Relaxed structures: amorphous SiO2/HfO2 with an oxide layer of 75% Cs and 25% Sm

Each slab has the added oxide between SiO2 below and HfO2 above. Learned potentials melted, quenched and relaxed it. DFT then relaxed only its middle, for up to 12 steps.

A slab (Cs6Hf24O102Si24Sm2), relaxed in r2SCAN:
158
Lattice="10.5 0 0 0 10.5 0 0 0 30" pbc="T T F"
O 7.792 6.409 5.179
O 9.318 0.576 5.292
O 6.5 4.325 5.332
O 5.131 6.697 5.287
O 0.735 9.336 5.316
O 4.4 3.028 5.369
O 9.634 3.344 5.463
O 7.236 1.981 5.617
O 1.735 3.892 5.554
O 2.828 7.731 5.576
O 10.344 5.91 5.67
Si 6.416 5.857 5.753
Si 5.953 2.95 5.934
O 9.013 8.357 5.932
Si 8.843 1.992 5.953
Si 9.833 9.723 6.029
Si 0.259 4.372 6.073
Si 9.035 6.769 6.134
Si 2.049 9.017 6.174
Si 3.193 3.701 6.282
O 2.794 10.474 6.281
Si 3.943 6.858 6.389
O 3.531 5.275 6.763
O 3.059 2.506 7.404
O 6.294 5.914 7.383
O 9.304 1.963 7.522
O 5.747 2.725 7.523
Si 2.815 0.906 7.634
O 4.352 7.884 7.626
O 9.842 10.011 7.629
O 0.318 4.396 7.701
O 8.743 6.346 7.707
O 1.593 8.544 7.656
O 1.346 0.961 8.325
Si 10.226 0.905 8.356
O 3.918 0.04 8.519
Si 7.461 5.685 8.485
O 7.516 4.09 8.802
Si 4.223 8.938 8.856
Si 6.132 3.22 8.991
O 1.296 6.495 9.042
Si 0.859 4.946 9.158
Si 1.563 8.052 9.167
O 4.874 4.035 9.564
O 5.628 8.88 9.626
O 2.171 4.117 9.665
O 2.972 8.547 9.817
O 9.855 1.048 9.922
O 6.459 1.92 9.915
O 7.054 6.338 9.889
O 0.416 8.903 9.908
O 8.225 8.847 10.217
O 10.166 4.977 10.271
Si 3.568 4.621 10.423
O 3.608 6.121 10.803
Si 6.715 8.904 10.793
Si 9.691 8.73 10.934
Si 6.752 1.435 11.422
Cs 2.786 0.876 11.479
Si 6.927 6.102 11.488
Si 9.767 1.052 11.569
O 9.98 7.333 11.64
O 6.427 10.327 11.581
Si 9.924 5.69 11.747
O 3.7 3.677 11.825
O 8.267 1.662 11.887
O 6.561 7.676 11.903
O 9.721 9.941 12.005
O 5.911 5.022 12.098
O 8.31 5.516 12.071
O 5.817 2.278 12.447
O 0.331 1.765 12.452
Si 5.081 3.746 12.686
O 0.294 5.179 12.93
Cs 2.699 6.323 13.535
Cs 9.127 3.372 14.263
O 4.91 3.928 14.257
Cs 6.282 9.291 14.391
O 3.72 0.428 15.471
Cs 0.406 0.169 15.844
O 6.88 1.319 15.847
Sm 4.637 2.356 15.876
O 2.924 3.476 16.846
Cs 5.961 5.465 16.886
O 2.46 8.644 17.143
O 5.615 9.176 17.313
Hf 3.745 10.187 17.288
Hf 6.992 0.432 17.539
O 8.648 9.641 17.643
O 5.122 1.238 17.924
O 2.634 1.067 18.311
Hf 2.082 3.031 18.516
O 8.111 4.801 18.628
O 0.202 1.918 18.729
O 7.875 1.828 18.771
O 0.352 7.124 18.823
O 4.11 6.821 18.878
O 7.5 7.461 19.015
Hf 2.244 8.035 18.998
O 0.595 4.404 19.112
Hf 5.615 8.309 19.247
Hf 9.341 8.563 19.177
Hf 9.276 3.371 19.31
O 3.79 9.375 19.458
O 0.908 9.483 19.559
O 3.331 3.938 19.77
O 6.371 10.093 19.753
Sm 4.143 1.061 20.201
O 5.928 4.766 20.284
Hf 0.444 0.743 20.391
Hf 7.568 5.835 20.37
Hf 4.182 5.561 20.506
Hf 0.339 5.888 20.488
O 9.125 10.043 20.486
Hf 7.562 0.924 20.592
O 2.23 6.797 20.814
O 2.097 1.776 20.927
O 9.216 4.658 20.896
O 9.309 7.225 20.919
O 9.324 2.048 20.983
O 5.743 7.243 20.986
O 5.939 1.994 21.052
O 0.531 0.717 22.631
O 4.029 0.718 22.631
O 7.53 0.719 22.632
O 0.531 5.969 22.623
O 4.032 5.97 22.622
O 7.533 5.97 22.624
O 0.532 3.244 22.821
O 4.028 3.244 22.818
O 7.53 3.245 22.82
O 0.531 8.496 22.82
O 4.036 8.497 22.819
O 7.534 8.498 22.817
Hf 2.28 2.127 23.113
Hf 5.779 2.13 23.11
Hf 9.28 2.129 23.112
Hf 2.283 7.381 23.103
Hf 5.784 7.381 23.104
Hf 9.282 7.38 23.106
Hf 0.532 4.716 24.208
Hf 4.03 4.717 24.206
Hf 7.531 4.717 24.208
Hf 0.532 9.964 24.214
Hf 4.034 9.964 24.213
Hf 7.533 9.965 24.214
O 2.279 0.757 24.589
O 5.777 0.761 24.586
O 9.283 0.759 24.586
O 2.282 3.567 24.637
O 5.779 3.571 24.632
O 9.28 3.569 24.635
O 2.28 6.01 24.576
O 5.781 6.012 24.578
O 9.284 6.01 24.58
O 2.284 8.815 24.633
O 5.786 8.818 24.635
O 9.28 8.816 24.638

A slab (Cs6Hf24O102Si24Sm2), relaxed in r2SCAN:
158
Lattice="10.5 0 0 0 10.5 0 0 0 30" pbc="T T F"
O 3.676 7.601 5.082
O 3.082 10.198 5.215
O 5.307 5.463 5.297
O 2.122 2.226 5.378
O 2.661 4.949 5.372
O 0.123 4.007 5.573
O 5.762 9.239 5.588
Si 3.829 6.07 5.679
O 0.396 0.261 5.806
O 7.866 4.524 5.831
O 7.292 7.121 5.822
Si 4.127 9.036 5.761
O 8.884 2.026 5.931
Si 1.704 3.715 5.935
O 8.358 9.813 5.885
Si 1.979 0.696 5.954
Si 6.698 5.622 6.178
Si 9.169 3.607 6.256
Si 7.172 8.71 6.254
Si 9.377 0.523 6.384
O 3.804 6.419 7.262
O 4.008 9.13 7.377
O 2.336 0.606 7.549
O 1.901 3.538 7.538
O 6.119 5.39 7.73
O 9.402 3.874 7.841
O 7.287 8.563 7.888
O 9.405 0.626 8.011
O 8.967 6.445 8.125
Si 3.455 10.267 8.373
Si 4.685 5.792 8.453
Si 9.754 5.168 8.746
O 0.86 5.498 8.798
Si 8.414 7.812 8.799
O 4.608 0.813 8.896
Si 2.052 4.396 8.885
O 3.676 4.638 8.961
O 9.583 8.858 9.211
Si 9.572 10.47 9.477
O 2.765 9.452 9.585
O 4.959 6.762 9.681
O 9.337 4.777 10.236
O 7.69 7.342 10.179
O 8.291 0.479 10.295
O 0.316 0.386 10.444
O 1.801 3.795 10.364
Si 4.738 1.198 10.509
O 6.187 1.722 10.898
O 3.841 2.45 10.965
Si 4.55 6.604 11.236
Si 3.124 9.285 11.151
Si 3.015 3.748 11.436
O 4.316 10.373 11.385
Si 7.664 1.408 11.451
O 3.919 5.143 11.553
O 3.476 7.759 11.55
O 8.326 2.855 11.747
Si 7.438 7.026 11.746
Si 9.04 4.378 11.796
Si 0.655 0.116 12.032
O 5.841 6.946 12.111
O 1.821 9.484 12.06
O 7.869 5.518 12.156
O 8.054 8.242 12.589
O 7.532 0.47 12.77
O 1.279 1.383 12.765
O 2.518 3.616 12.937
O 10.147 4.484 12.88
O 9.925 10.005 12.859
Si 8.383 9.663 13.368
Cs 1.519 6.472 13.62
Cs 5.696 3.647 13.777
Si 2.105 2.288 13.862
O 3.499 1.781 14.491
O 8.194 9.537 14.913
O 1.203 2.706 15.109
O 3.598 5.329 15.68
Cs 9.704 4.291 15.893
Cs 5.638 0.123 16.111
Cs 0.007 0.184 16.171
Sm 3.166 3.314 16.433
Cs 6.487 6.269 16.537
O 5.271 3.104 17.176
O 1.552 8.398 17.307
Sm 2.892 6.553 17.398
O 1.603 4.441 17.624
O 4.636 7.996 17.68
O 3.12 2.473 18.97
O 3.936 5.085 18.97
O 6.995 2.161 19.115
O 10.224 2.291 19.078
Hf 5.205 3.38 19.097
O 7.001 7.474 19.149
O 10.147 10.062 19.134
O 6.912 4.706 19.183
O 10.004 4.794 19.233
Hf 1.478 8.924 19.167
O 3.332 10.022 19.201
O 6.827 9.954 19.21
Hf 1.348 3.526 19.358
Hf 5.155 8.727 19.405
O 10.37 7.593 19.569
Hf 8.511 3.372 19.677
Hf 8.575 8.667 19.729
O 2.536 7.332 19.76
Hf 6.754 0.847 20.709
Hf 3.269 0.922 20.653
Hf 10.327 0.867 20.724
O 5.02 1.977 20.666
Hf 3.513 5.915 20.742
Hf 6.782 6.07 20.699
Hf 10.149 6.026 20.763
O 5.06 7.245 20.794
O 1.513 2.027 20.912
O 1.563 4.912 21.002
O 8.576 1.974 21.1
O 8.485 7.217 21.143
O 1.481 9.976 21.14
O 5.151 4.689 21.225
O 5.065 10.012 21.19
O 8.543 9.964 21.226
O 8.509 4.708 21.251
O 3.303 0.633 22.857
O 6.803 0.636 22.852
O 10.294 0.635 22.854
O 3.305 5.884 22.862
O 6.808 5.887 22.864
O 10.297 5.886 22.866
O 3.308 3.356 23.051
O 6.805 3.358 23.056
O 10.303 3.359 23.053
O 3.307 8.605 23.053
O 6.809 8.605 23.056
O 10.306 8.605 23.053
Hf 1.556 4.472 23.343
Hf 5.056 4.472 23.344
Hf 8.554 4.475 23.347
Hf 1.555 9.72 23.339
Hf 5.059 9.719 23.337
Hf 8.556 9.721 23.337
Hf 3.306 1.883 24.441
Hf 6.804 1.881 24.44
Hf 10.302 1.885 24.439
Hf 3.307 7.135 24.445
Hf 6.808 7.134 24.45
Hf 10.305 7.136 24.449
O 1.548 0.588 24.81
O 5.058 0.585 24.81
O 8.551 0.588 24.811
O 1.557 5.838 24.817
O 5.056 5.838 24.819
O 8.553 5.838 24.828
O 1.557 3.028 24.863
O 5.053 3.028 24.87
O 8.554 3.03 24.87
O 1.556 8.281 24.868
O 5.057 8.28 24.868
O 8.559 8.283 24.872

A slab (Cs6Hf24O102Si24Sm2), relaxed in r2SCAN:
158
Lattice="10.5 0 0 0 10.5 0 0 0 30" pbc="T T F"
O 2.317 4.683 5.128
O 4.77 3.497 5.321
O 10.159 4.002 5.29
O 4.715 6.122 5.398
O 7.372 3.883 5.68
Si 3.841 4.795 5.72
O 1.594 2.268 5.901
Si 1.159 3.825 5.916
O 6.919 7.622 5.932
O 6.469 1.469 6.153
Si 6.066 3.047 6.204
Si 8.874 3.632 6.242
O 2.811 0.039 6.274
O 8.157 9.908 6.274
Si 5.41 7.195 6.408
O 8.982 2.022 6.535
O 4.389 8.449 6.476
O 9.612 7.793 6.688
Si 7.846 0.887 6.831
Si 8.081 8.376 6.816
Si 2.26 1.358 7.05
Si 3.17 9.232 7.167
O 3.602 4.779 7.319
O 1.856 8.238 7.334
O 1.033 4.197 7.503
O 8.996 4.578 7.564
O 5.712 3.369 7.776
Si 0.318 7.854 7.809
O 3.384 2.216 7.862
O 5.585 6.609 7.923
O 1.217 0.791 8.153
Si 4.162 3.597 8.261
O 7.768 0.681 8.416
Si 10.361 4.846 8.417
O 7.567 8.204 8.375
O 3.718 9.927 8.543
O 0.245 6.421 8.583
O 10.392 9.069 8.786
Si 6.472 7.244 9.14
Si 0.337 0.078 9.309
O 9.729 1.184 9.759
Si 8.12 1.343 9.838
O 10.172 4.095 9.81
O 4.657 3.776 9.894
O 5.349 8.251 9.858
Si 4.497 9.592 9.896
O 7.33 2.762 10.007
O 5.462 0.327 10.192
O 7.128 6.318 10.179
O 0.999 10.2 10.741
Si 6.036 3.403 10.825
O 3.418 9.567 11.097
O 7.714 0.549 11.241
O 2.605 1.736 11.207
Si 10.453 4.074 11.396
O 1.578 4.47 11.476
Cs 3.817 6.354 11.508
Cs 8.962 7.956 11.543
Si 2.296 0.147 11.606
Si 6.125 0.671 11.616
O 5.577 2.179 11.88
O 6.583 4.465 11.902
O 0.293 2.628 12.127
Si 1.957 2.959 12.118
O 9.28 4.873 12.124
O 5.611 10.273 12.842
Si 7.834 4.649 12.992
O 2.229 0.092 13.197
O 2.792 3.128 13.441
O 7.72 6.133 13.695
O 5.095 6.653 13.789
Sm 3.986 1.324 14.044
O 7.984 3.509 14.05
O 7.1 8.59 14.064
Cs 9.499 1.144 14.299
Si 6.498 7.024 14.368
Si 6.115 9.829 14.444
O 6.456 0.829 14.928
O 4.827 9.306 15.266
Cs 3.912 4.918 15.836
O 3.272 1.547 15.967
O 6.477 6.893 16.003
Cs 1.782 9.027 15.973
Cs 8.749 4.94 16.682
O 7.205 9.534 16.832
Hf 5.642 8.416 17.074
Sm 6.994 1.167 17.264
O 9.206 1.78 17.346
O 3.708 7.515 17.428
Hf 3.373 1.538 17.903
O 4.845 10.411 18.048
O 5.005 2.773 18.142
O 1.714 0.39 18.312
O 1.939 2.954 18.413
Hf 10.497 1.799 18.788
O 1.452 7.074 18.95
O 5.832 7.369 18.92
O 7.258 3.66 19.115
O 7.112 0.235 19.331
Hf 3.437 7.118 19.263
O 10.322 3.762 19.475
O 10.282 10.478 19.683
O 3.62 4.889 19.83
Hf 5.412 3.605 19.911
O 3.566 1.183 20.055
O 8.84 5.903 20.086
O 3.54 9.006 20.074
Hf 5.189 10.457 20.061
Hf 1.819 3.797 20.258
Hf 0.039 7.131 20.321
O 8.824 8.382 20.276
Hf 1.882 10.427 20.309
Hf 7.168 7.139 20.397
O 8.961 1.907 20.512
Hf 8.558 3.863 20.538
Hf 8.516 10.42 20.622
O 1.201 1.899 20.882
O 5.863 1.927 20.939
O 6.322 5.288 20.937
O 0.927 5.434 21.02
O 0.961 8.761 21.045
O 6.289 8.94 21.024
O 2.316 0.117 22.569
O 7.568 0.11 22.577
O 2.314 3.619 22.573
O 7.565 3.616 22.576
O 2.31 7.126 22.571
O 7.562 7.115 22.575
O 5.042 0.117 22.77
O 10.291 0.118 22.764
O 5.042 3.617 22.77
O 10.289 3.619 22.765
O 5.037 7.117 22.767
O 10.286 7.119 22.765
Hf 0.907 1.868 23.054
Hf 6.157 1.866 23.063
Hf 0.903 5.37 23.056
Hf 6.154 5.369 23.061
Hf 0.906 8.868 23.053
Hf 6.155 8.867 23.06
Hf 3.569 0.115 24.155
Hf 8.824 0.114 24.156
Hf 3.57 3.616 24.157
Hf 8.821 3.616 24.158
Hf 3.567 7.118 24.155
Hf 8.819 7.117 24.157
O 2.278 1.869 24.526
O 7.53 1.868 24.532
O 2.274 5.372 24.526
O 7.528 5.369 24.531
O 2.277 8.873 24.527
O 7.528 8.866 24.533
O 4.718 1.866 24.583
O 9.971 1.865 24.578
O 4.715 5.367 24.583
O 9.968 5.367 24.58
O 4.717 8.865 24.583
O 9.97 8.867 24.58

A slab (Cs6Hf24O102Si24Sm2), relaxed in r2SCAN:
158
Lattice="10.5 0 0 0 10.5 0 0 0 30" pbc="T T F"
O 1.498 8.148 5.091
O 4.139 8.991 5.221
O 9.318 9.075 5.193
O 3.448 6.298 5.511
O 6.758 9.815 5.46
Si 2.994 7.885 5.694
Si 0.307 8.926 5.882
O 0.81 10.486 5.985
Si 5.265 9.789 6.147
Si 8.231 9.89 6.119
O 5.073 0.924 6.321
O 8.931 0.849 6.51
O 4.364 3.748 6.551
O 0.397 2.699 6.763
Si 3.603 5.219 6.771
Si 0.012 1.104 6.873
Si 4.455 2.186 7.158
O 2.082 4.79 7.202
O 2.825 8.132 7.301
O 10.45 8.149 7.3
O 2.952 1.601 7.356
O 5.263 8.869 7.524
O 8.076 9.159 7.552
Si 1.056 3.74 7.872
O 4.382 6.175 7.879
O 8.307 6.559 7.971
Si 9.045 8.014 8.13
Si 4.171 7.804 8.16
O 0.596 0.721 8.372
O 5.297 2.321 8.557
Si 2.056 1.378 8.69
O 6.665 4.502 8.672
O 10.365 4.466 8.678
O 1.777 2.922 9.098
Si 7.557 5.768 9.164
Si 5.664 3.569 9.535
O 2.845 0.407 9.642
Cs 8.058 1.054 9.703
O 3.899 8.033 9.713
O 9.25 8.258 9.725
O 6.554 6.807 9.911
O 4.55 4.505 10.318
Si 10.193 4.844 10.25
O 8.632 5.287 10.289
O 5.465 0.195 10.521
O 0.784 6.02 10.458
Si 3.971 0.462 10.85
O 6.36 3.159 10.992
Si 3.796 8.231 11.312
Si 9.179 8.534 11.363
O 3.58 1.896 11.517
O 10.404 3.799 11.492
Si 6.518 6.992 11.522
Si 5.37 4.271 11.758
O 3.374 9.71 11.786
O 9.046 10.029 11.775
Si 1.136 6.726 11.874
O 2.658 7.243 11.911
O 7.913 7.636 12.002
O 5.24 7.872 11.97
O 0.041 7.895 12.056
O 6.271 5.539 12.229
Si 3.455 2.498 13.027
O 4.491 3.814 13.001
Si 0.609 4.025 12.986
O 0.994 5.615 13.045
O 1.933 3.122 13.118
Cs 6.484 0.116 13.418
Cs 0.842 0.006 13.533
O 3.821 1.454 14.114
O 10.111 3.701 14.205
Cs 8.012 6.322 15.081
O 10.165 1.535 15.767
Si 10.13 3.162 15.809
O 7.013 1.105 16.066
Cs 2.632 6.02 16.095
O 10.365 6.95 16.159
O 8.616 3.609 16.378
Cs 2.821 0.969 16.588
O 0.866 3.716 16.654
Hf 6.777 2.821 16.791
O 5.031 3.593 17.184
Si 10.241 8.024 17.287
O 8.794 8.864 17.296
Sm 8.936 0.664 17.376
O 1.053 9.01 17.38
O 7.214 2.165 18.595
O 9.895 2.208 18.928
O 10.166 7.551 18.918
O 3.228 2.376 19.006
Sm 1.308 3.631 18.98
O 3.22 5.042 19.022
O 6.56 7.575 19.129
O 3.239 7.708 19.101
O 6.675 10.087 19.146
Hf 4.728 3.728 19.212
O 6.698 4.697 19.19
O 9.912 4.916 19.18
O 3.229 10.173 19.212
O 10.037 10.107 19.276
Hf 1.524 8.929 19.417
Hf 8.309 8.758 19.491
Hf 8.438 3.617 19.58
Hf 4.919 8.804 19.63
Hf 3.17 1.12 20.625
O 5.095 2.175 20.605
Hf 6.699 0.959 20.677
Hf 10.177 1.026 20.7
O 1.365 2.115 20.746
Hf 6.612 6.167 20.666
Hf 10.195 6.219 20.675
Hf 3.114 6.254 20.654
O 1.369 7.443 20.801
O 8.421 7.325 20.861
O 8.364 2.15 20.991
O 4.893 7.407 21.034
O 1.398 4.945 21.078
O 4.854 4.89 21.057
O 1.413 10.144 21.097
O 8.331 10.058 21.14
O 8.354 4.863 21.198
O 4.951 10.156 21.153
O 3.13 0.774 22.791
O 6.65 0.776 22.796
O 10.145 0.782 22.796
O 3.146 6.027 22.794
O 6.628 6.03 22.796
O 10.146 6.031 22.791
O 3.139 3.498 22.977
O 6.634 3.504 22.984
O 10.14 3.508 22.994
O 3.143 8.75 22.985
O 6.646 8.754 22.993
O 10.145 8.754 22.983
Hf 1.393 4.621 23.275
Hf 4.885 4.623 23.279
Hf 8.387 4.619 23.276
Hf 1.394 9.871 23.277
Hf 4.893 9.865 23.275
Hf 8.396 9.873 23.282
Hf 3.137 2.034 24.372
Hf 6.637 2.037 24.374
Hf 10.141 2.035 24.38
Hf 3.142 7.283 24.378
Hf 6.641 7.283 24.38
Hf 10.145 7.287 24.374
O 4.887 0.743 24.738
O 1.394 5.994 24.746
O 8.39 5.994 24.742
O 1.389 0.743 24.752
O 8.395 0.745 24.754
O 1.394 3.185 24.803
O 4.884 3.184 24.803
O 8.383 3.184 24.802
O 4.887 5.991 24.757
O 1.392 8.436 24.804
O 4.891 8.433 24.805
O 8.397 8.433 24.806

A slab (Cs6Hf24O102Si24Sm2), relaxed in r2SCAN:
158
Lattice="10.5 0 0 0 10.5 0 0 0 30" pbc="T T F"
O 9.98 6.447 5.043
O 8.835 9.25 5.064
O 1.002 4.284 5.389
O 8.344 1.584 5.471
Si 9.176 7.733 5.682
O 4.013 0.08 5.845
O 3.7 4.014 5.807
O 8.813 4.104 5.785
O 5.351 8.254 5.838
O 2.123 1.965 5.91
Si 10.143 5.045 5.884
O 7.734 7.048 5.874
Si 8.335 0.041 5.993
O 6.27 3.27 6.055
Si 2.203 3.553 6.215
Si 7.845 2.907 6.306
O 1.362 9.98 6.269
O 6.756 10.362 6.332
O 5.545 5.747 6.425
Si 2.582 0.539 6.497
Si 5.262 9.753 6.461
Si 5.084 4.227 6.623
Si 6.294 7.138 6.555
O 10.095 8.07 6.978
O 9.394 0.018 7.248
Si 0.196 9.522 7.334
O 10.331 5.324 7.486
O 1.98 3.914 7.803
O 7.871 2.614 7.921
O 4.989 9.603 8.048
O 2.798 0.661 8.097
O 6.611 7.559 8.102
O 4.756 4.007 8.193
Si 0.583 4.335 8.533
O 10.26 2.956 8.705
O 0.914 9.46 8.783
Si 5.518 8.398 9.031
Si 8.723 2.997 9.249
Si 1.993 0.061 9.345
O 4.396 7.355 9.553
Si 4.595 3.589 9.748
O 8.249 4.467 9.806
O 0.907 5.101 9.898
O 1.116 1.176 10.097
O 3.853 2.199 10.133
Cs 9.235 7.57 10.113
O 6.264 8.993 10.325
O 6.056 3.38 10.393
O 3.185 10.118 10.352
O 8.66 2.03 10.526
O 3.903 4.872 10.456
O 6.246 5.996 10.801
Si 4.615 6.3 10.804
Si 7.037 4.568 10.922
Si 3.796 0.917 11.147
Si 0.698 4.932 11.548
Si 1.106 1.724 11.62
O 7.977 10.352 11.566
O 5.256 0.533 11.736
Si 6.434 9.809 11.716
O 0.91 3.293 11.775
Si 8.758 1.22 11.923
O 9.811 5.514 11.94
O 2.591 1.289 12.224
O 4.083 6.896 12.185
O 10.334 0.968 12.318
O 1.914 5.581 12.398
O 7.334 4.309 12.455
O 1.837 8.267 12.896
Si 2.65 6.898 13.088
O 8.031 1.88 13.2
O 6.33 9.179 13.152
Si 7.339 3.329 13.78
O 5.859 2.8 14.152
Cs 9.103 6.758 14.233
Cs 2.845 3.383 14.429
Sm 5.874 0.549 14.454
O 2.969 6.614 14.642
O 8.123 4.043 14.936
Sm 1.814 9.399 14.899
O 3.78 0.26 15.002
Cs 5.647 5.744 15.786
O 0.747 7.79 15.917
O 0.74 0.235 16.522
O 3.267 8.666 16.592
O 6.014 10.418 16.561
O 3.061 4.978 16.855
Hf 2.203 6.855 16.867
Hf 4.13 10.407 16.979
O 3.128 1.769 17.145
Cs 9.164 3.826 17.513
Cs 8.88 9.139 17.748
O 0.709 5.932 17.92
O 5.333 3.639 18.079
Hf 1.484 0.861 18.175
Hf 3.273 3.542 18.169
O 1.209 2.739 18.767
O 2.817 7.298 18.935
O 3.169 10.356 18.931
O 7.077 1.068 19.477
O 0.265 0.435 19.74
O 3.984 2.215 19.706
Hf 5.896 2.703 19.722
Hf 1.086 6.038 19.821
O 2.847 4.691 19.865
O 0.096 7.785 20.131
O 10.467 4.509 20.462
Hf 3.566 8.082 20.609
O 5.125 9.556 20.729
Hf 0.239 2.585 20.792
Hf 3.623 0.628 20.874
O 5.733 4.215 20.941
O 8.647 9.48 21.049
Hf 0.144 9.424 21.104
Hf 6.986 10.492 21.101
O 2.273 9.55 21.248
O 4.965 6.758 21.318
Hf 4.041 4.969 21.4
O 5.49 1.476 21.533
O 2 1.808 21.498
O 9.061 1.803 21.477
O 2.277 6.696 21.501
O 0.229 3.176 23.09
O 3.727 3.175 23.094
O 7.232 3.179 23.096
O 0.233 8.425 23.103
O 3.743 8.429 23.101
O 7.238 8.43 23.106
O 0.234 0.651 23.285
O 3.733 0.653 23.291
O 7.234 0.656 23.297
O 0.234 5.905 23.289
O 3.733 5.905 23.288
O 7.233 5.906 23.296
Hf 1.983 1.77 23.575
Hf 5.483 1.771 23.582
Hf 8.985 1.771 23.578
Hf 1.984 7.021 23.584
Hf 5.485 7.022 23.588
Hf 8.985 7.024 23.589
Hf 0.231 4.434 24.673
Hf 3.73 4.435 24.675
Hf 7.232 4.436 24.68
Hf 0.236 9.689 24.681
Hf 3.735 9.687 24.683
Hf 7.235 9.688 24.687
O 1.98 3.145 25.044
O 5.481 3.145 25.049
O 8.982 3.147 25.047
O 1.982 0.338 25.106
O 5.482 0.338 25.111
O 8.989 0.339 25.108
O 1.982 5.585 25.104
O 5.479 5.585 25.111
O 8.984 5.586 25.108
O 1.987 8.396 25.052
O 5.485 8.398 25.057
O 8.986 8.397 25.061

A slab (Cs6Hf24O102Si24Sm2), relaxed in r2SCAN:
158
Lattice="10.5 0 0 0 10.5 0 0 0 30" pbc="T T F"
O 6.786 10.088 5.125
O 9.535 0.22 5.33
O 4.285 0.281 5.318
O 1.712 0.873 5.253
O 4.627 8.132 5.384
O 4.343 5.45 5.631
O 7.779 2.079 5.684
O 3.583 2.873 5.677
O 2.183 6.984 5.699
Si 5.308 9.598 5.735
Si 8.001 0.454 5.863
Si 3.167 1.306 5.886
O 9.868 6.897 6.009
Si 0.483 0.132 6.065
Si 3.774 6.914 6.096
O 8.024 4.979 6.276
O 0.832 9.074 6.338
Si 4.42 4.039 6.459
Si 0.841 7.464 6.487
Si 7.532 3.424 6.608
O 5.934 3.531 6.666
Si 8.569 6.41 6.898
O 7.524 7.674 7.14
O 5.565 9.463 7.332
O 7.997 10.326 7.392
O 0.487 0.898 7.511
O 3.092 1.121 7.491
O 3.866 6.94 7.74
O 0.383 3.811 7.876
Si 7.041 9.083 7.894
O 8.294 2.97 7.959
O 3.903 4.361 7.974
O 1.005 6.893 8.011
O 9.058 6.115 8.409
Si 1.804 0.98 8.456
Si 9.716 3.289 8.704
Si 3.947 5.738 8.847
Si 10.396 6.648 9.153
O 7.022 9.03 9.515
O 1.975 2.122 9.644
O 5.263 6.165 9.694
Cs 6.112 1.998 9.758
O 10.111 8.065 9.907
O 2.842 5.506 9.999
O 9.626 2.789 10.206
O 0.19 5.54 10.27
O 3.767 0.543 10.928
Si 2.767 1.852 11.074
O 4.092 8.22 11.116
Si 6.99 8.851 11.147
Si 5.021 6.865 11.152
O 3.501 3.291 11.407
Si 3.09 4.888 11.496
Si 9.979 8.463 11.479
O 6.493 7.362 11.584
Si 9.115 2.902 11.82
O 8.462 8.991 11.762
Si 4.237 9.716 11.817
O 0.41 9.757 11.771
O 5.904 9.887 11.796
O 7.571 2.952 11.887
Si 0.228 5.537 11.892
O 4.359 5.718 12.081
O 1.764 1.563 12.252
O 1.755 5.178 12.344
O 10.297 7.074 12.318
O 9.827 4.303 12.396
O 9.776 1.592 12.597
Si 0.548 0.594 12.73
O 3.519 9.776 13.227
Cs 5.871 1.781 13.96
O 1.028 0.043 14.159
Si 2.557 10.011 14.678
Cs 1.116 3.588 15.278
Cs 5.588 8.543 15.286
O 3.285 0.699 15.433
O 2.366 8.607 15.373
O 7.618 0.117 15.557
Cs 9.644 8.539 15.616
O 3.697 5.809 15.7
O 0.714 6.219 16.341
O 5.999 2.235 16.742
Hf 2.589 6.91 16.776
Cs 6.277 5.178 16.888
Hf 7.65 1.14 17.14
O 9.355 2.304 17.116
Sm 3.886 1.743 17.443
O 4.065 8.061 17.696
O 1.823 2.713 18.008
O 9.139 0.102 18.493
O 2.432 5.505 18.454
Sm 0.037 5.837 18.487
O 9.156 7.61 18.525
O 6.594 0.051 18.591
Hf 0.03 1.83 18.661
O 1.376 7.708 18.711
O 1.202 0.1 18.753
O 6.466 7.46 18.761
O 3.983 0.273 19.008
Hf 5.198 9.016 19.087
O 4.117 3.119 19.229
O 7.256 3.779 19.178
Hf 10.377 9.068 19.244
O 10.495 3.755 19.449
Hf 2.27 3.85 19.832
Hf 2.696 6.94 20.238
Hf 7.788 7.327 20.227
Hf 2.513 0.043 20.329
Hf 7.778 0.264 20.297
Hf 5.575 3.841 20.316
O 9.176 1.805 20.36
O 3.929 5.311 20.442
O 9.072 5.748 20.356
O 3.732 8.7 20.44
Hf 8.697 3.809 20.519
O 8.943 9.085 20.647
O 1.671 1.956 20.675
O 1.298 5.569 20.793
O 6.448 9.098 20.807
O 6.396 2.005 20.876
O 6.523 5.572 20.884
O 1.192 9.052 20.853
O 2.513 0.266 22.448
O 7.762 0.263 22.447
O 2.513 3.769 22.449
O 7.763 3.765 22.445
O 2.513 7.267 22.448
O 7.762 7.263 22.446
O 5.233 0.265 22.642
O 10.484 0.266 22.644
O 5.235 3.764 22.643
O 10.484 3.765 22.645
O 5.234 7.264 22.641
O 10.485 7.266 22.643
Hf 1.097 2.016 22.932
Hf 6.347 2.014 22.928
Hf 1.097 5.517 22.932
Hf 6.348 5.514 22.928
Hf 1.099 9.017 22.931
Hf 6.347 9.015 22.929
Hf 3.761 0.264 24.033
Hf 9.011 0.263 24.033
Hf 3.762 3.764 24.034
Hf 9.01 3.764 24.032
Hf 3.761 7.264 24.032
Hf 9.01 7.264 24.032
O 2.463 2.018 24.406
O 7.713 2.017 24.404
O 2.463 5.521 24.408
O 7.713 5.516 24.405
O 2.464 9.017 24.407
O 7.713 9.015 24.404
O 4.906 2.014 24.455
O 10.155 2.014 24.456
O 4.906 5.513 24.454
O 10.154 5.515 24.454
O 4.907 9.014 24.452
O 10.155 9.015 24.456
